Relaxed structures: Fm-3m Cs2ZrCl6(100) on Fm-3m ScN(100)

1 cell of Cs2ZrCl6(100) on 5 of ScN(100), with [01-1] along [01-3]; the film is strained by −2.4% and −2.4% in the plane and +2.4% along its normal. The learned potential PET-MAD placed the film on the substrate, for up to three pairs of terminations. DFT then relaxed up to 6 Å on each side of the interface, with the rest of the substrate held and the rest of the film rigid, and the same atoms of each slab alone.

The interface (24 Cl, 8 Cs, 50 N, 50 Sc and 4 Zr atoms), relaxed in r2SCAN+rVV10:
136
Lattice="3.1844 6.3688 0 -6.3688 3.1844 0 0 0 57.6" pbc="T T F"
N -3.184 3.183 6.837
N 0 3.183 6.837
N -3.184 6.367 6.837
N 0 6.367 6.837
N -3.184 9.552 6.837
Sc -1.592 1.591 6.864
Sc -4.777 4.775 6.864
Sc -1.592 4.775 6.864
Sc 1.592 4.775 6.864
Sc -1.592 7.959 6.864
N -1.594 1.591 9.022
Sc -6.366 3.185 9.038
Sc -3.182 3.185 9.038
Sc 0.003 3.185 9.038
N -4.778 4.775 9.022
N -1.594 4.775 9.022
N 1.591 4.775 9.022
Sc -3.182 6.369 9.038
Sc 0.003 6.369 9.038
N -1.594 7.96 9.022
N 0 0 11.257
Sc -1.592 1.592 11.257
N -3.184 3.184 11.257
N 0 3.184 11.257
Sc -4.777 4.777 11.257
Sc -1.592 4.777 11.257
Sc 1.592 4.777 11.257
N -3.184 6.369 11.257
N 0 6.369 11.257
Sc -1.592 7.961 11.257
Sc 0 0 13.508
N -1.592 1.592 13.508
Sc -3.184 3.184 13.508
Sc 0 3.184 13.508
N -4.777 4.777 13.508
N -1.592 4.777 13.508
N 1.592 4.777 13.508
Sc -3.184 6.369 13.508
Sc 0 6.369 13.508
N -1.592 7.961 13.508
N 0 0 15.76
Sc -1.592 1.592 15.76
N -3.184 3.184 15.76
N 0 3.184 15.76
Sc -4.777 4.777 15.76
Sc -1.592 4.777 15.76
Sc 1.592 4.777 15.76
N -3.184 6.369 15.76
N 0 6.369 15.76
Sc -1.592 7.961 15.76
Sc 0 0 18.012
N -1.592 1.592 18.012
Sc -3.184 3.184 18.012
Sc 0 3.184 18.012
N -4.777 4.777 18.012
N -1.592 4.777 18.012
N 1.592 4.777 18.012
Sc -3.184 6.369 18.012
Sc 0 6.369 18.012
N -1.592 7.961 18.012
N 0 0 20.264
Sc -1.592 1.592 20.264
N -3.184 3.184 20.264
N 0 3.184 20.264
Sc -4.777 4.777 20.264
Sc -1.592 4.777 20.264
Sc 1.592 4.777 20.264
N -3.184 6.369 20.264
N 0 6.369 20.264
Sc -1.592 7.961 20.264
Sc -0.002 0.002 22.502
N -1.591 1.592 22.502
Sc -3.185 3.187 22.503
Sc 0 3.185 22.504
N -4.775 4.777 22.498
N -1.593 4.777 22.498
N 1.591 4.777 22.501
Sc -3.184 6.367 22.503
Sc 0.002 6.368 22.502
N -1.592 7.961 22.501
N -6.367 3.185 24.746
N -0.001 6.369 24.747
Sc -1.592 7.961 24.735
Sc -1.586 1.605 24.75
N -3.18 3.182 24.753
N 0 3.185 24.758
Sc -4.778 4.789 24.751
Sc -1.591 4.765 24.751
Sc 1.586 4.765 24.75
N -3.188 6.372 24.753
Sc -6.358 3.183 26.886
Sc -3.188 3.19 26.934
N -4.771 4.771 26.925
N -1.597 4.784 26.924
Sc -3.18 6.364 26.935
Sc -0.011 6.37 26.886
N -1.592 7.962 26.932
N -1.597 1.58 26.953
Sc 0 3.185 27.013
N 1.598 4.791 26.951
Cl 0.007 3.212 29.895
Cs 1.6 6.401 30.177
Cl -2.332 2.451 32.442
Zr 0.009 3.215 32.425
Cl -5.581 4.064 32.441
Cl -0.771 5.551 32.438
Cl -4.02 7.164 32.439
Cl 0.009 3.217 34.896
Cs -3.175 4.81 35.045
Cs 1.601 6.402 35.076
Cl -1.584 7.995 35.213
Cl -2.435 2.415 37.696
Cl -5.555 3.96 37.696
Cl -0.793 5.661 37.695
Cl -3.917 7.204 37.696
Zr -1.584 7.994 37.696
Cl -1.584 7.994 40.183
Cs -3.175 4.811 40.336
Cs 1.601 6.402 40.336
Cl 0.009 3.218 40.492
Cl -2.325 2.427 42.978
Zr 0.008 3.218 42.977
Cl -5.569 4.069 42.977
Cl -0.778 5.552 42.978
Cl -4.027 7.191 42.978
Cl 0.006 3.214 45.46
Cs -3.175 4.806 45.621
Cs 1.606 6.401 45.658
Cl -1.581 7.989 45.846
Cl -2.437 2.408 48.309
Cl -5.553 3.954 48.306
Cl -0.802 5.656 48.31
Cl -3.915 7.2 48.3
Zr -1.583 7.99 48.333
Cs -3.178 4.807 50.642
Cl -1.593 7.99 50.833

The strained slab of Fm-3m Cs2ZrCl6(100) alone (24 Cl, 8 Cs and 4 Zr atoms), relaxed in r2SCAN+rVV10:
36
Lattice="3.1844 6.3688 0 -6.3688 3.1844 0 0 0 34.56" pbc="T T F"
Cl 0.001 3.225 6.788
Cs 1.599 6.41 6.982
Cl -2.326 2.449 9.316
Zr 0.011 3.226 9.288
Cl -5.591 4.071 9.314
Cl -0.76 5.562 9.316
Cl -4.022 7.18 9.304
Cl 0.014 3.227 11.773
Cs -3.17 4.82 11.963
Cs 1.606 6.413 11.99
Cl -1.584 8.002 12.154
Cl -2.432 2.427 14.636
Cl -5.552 3.972 14.635
Cl -0.79 5.673 14.634
Cl -3.915 7.216 14.635
Zr -1.582 8.006 14.635
Cl -1.581 8.006 17.122
Cs -3.173 4.823 17.275
Cs 1.603 6.414 17.275
Cl 0.011 3.23 17.431
Cl -2.323 2.439 19.917
Zr 0.011 3.23 19.916
Cl -5.567 4.081 19.916
Cl -0.776 5.564 19.917
Cl -4.024 7.203 19.917
Cl 0.009 3.226 22.399
Cs -3.173 4.818 22.561
Cs 1.608 6.413 22.598
Cl -1.578 8.001 22.785
Cl -2.435 2.42 25.248
Cl -5.55 3.966 25.245
Cl -0.8 5.668 25.249
Cl -3.913 7.212 25.239
Zr -1.581 8.002 25.272
Cs -3.175 4.819 27.581
Cl -1.591 8.002 27.772
